Relaxed surfaces of V2Ge2TiRu5 (I4/mmm)

Miller indices refer to the conventional cell with roughly a = 4.3 Å, c = 29.9 Å. A slab's termination, or an adsorbate's site, needn't be the most stable one. Unless it was free, the lattice is the bulk crystal's, which may come from another functional.

A (001) slab with N added as an adsorbate (8 Ge, 1 N, 20 Ru, 4 Ti and 8 V atoms, net moment 1 μB), relaxed in RPBE with the first 28 atoms held:
41
Lattice="6.0745 0 0 0 6.0749 0 0 0 28.4433" pbc="T T F"
Ru 1.519 1.519 6.323
Ru 4.556 1.519 6.323
Ru 1.519 4.556 6.323
Ru 4.556 4.556 6.323
V 0 0 7.508
V 3.037 0 7.524
V 0 3.037 7.524
V 3.037 3.037 7.508
Ru 1.519 1.519 9.147
Ru 4.556 1.519 9.147
Ru 1.519 4.556 9.147
Ru 4.556 4.556 9.147
V 0 0 10.617
V 3.037 3.037 10.617
Ge 3.037 0 10.651
Ge 0 3.037 10.651
Ru 1.519 1.519 12.148
Ru 4.556 1.519 12.148
Ru 1.519 4.556 12.148
Ru 4.556 4.556 12.148
Ge 0 0 13.7
Ti 3.037 0 13.685
Ti 0 3.037 13.685
Ge 3.037 3.037 13.7
Ru 1.519 1.519 15.23
Ru 4.556 1.519 15.23
Ru 1.519 4.556 15.23
Ru 4.556 4.556 15.23
Ge 3.03 0.008 16.788
Ge 0.017 3.02 16.815
Ti 3.063 3.051 16.791
Ti 6.061 6.049 16.791
Ru 1.559 1.479 18.282
Ru 4.551 1.473 18.342
Ru 1.564 4.561 18.342
Ru 4.539 4.573 18.361
Ge 0.141 0.101 19.761
Ge 2.937 2.897 19.761
V 3.102 6.011 19.823
V 4.893 4.219 20.779
N 3.75 5.362 21.394

A (001) slab (8 Ge, 20 Ru, 4 Ti and 8 V atoms), relaxed in RPBE with the first 28 atoms held:
40
Lattice="6.0745 0 0 0 6.0749 0 0 0 28.4433" pbc="T T F"
Ru 1.519 1.519 6.323
Ru 4.556 1.519 6.323
Ru 1.519 4.556 6.323
Ru 4.556 4.556 6.323
V 0 0 7.508
V 3.037 0 7.524
V 0 3.037 7.524
V 3.037 3.037 7.508
Ru 1.519 1.519 9.147
Ru 4.556 1.519 9.147
Ru 1.519 4.556 9.147
Ru 4.556 4.556 9.147
V 0 0 10.617
V 3.037 3.037 10.617
Ge 3.037 0 10.651
Ge 0 3.037 10.651
Ru 1.519 1.519 12.148
Ru 4.556 1.519 12.148
Ru 1.519 4.556 12.148
Ru 4.556 4.556 12.148
Ge 0 0 13.7
Ti 3.037 0 13.685
Ti 0 3.037 13.685
Ge 3.037 3.037 13.7
Ru 1.519 1.519 15.23
Ru 4.556 1.519 15.23
Ru 1.519 4.556 15.23
Ru 4.556 4.556 15.23
Ti 0 0.002 16.802
Ge 3.035 0.002 16.772
Ge 0.001 3.037 16.771
Ti 3.036 3.037 16.802
Ru 1.517 1.521 18.335
Ru 4.554 1.52 18.33
Ru 1.517 4.558 18.33
Ru 4.555 4.558 18.324
Ge 6.071 0 19.848
Ge 3.037 3.041 19.848
V 6.065 3.048 19.877
V 3.042 6.07 19.875
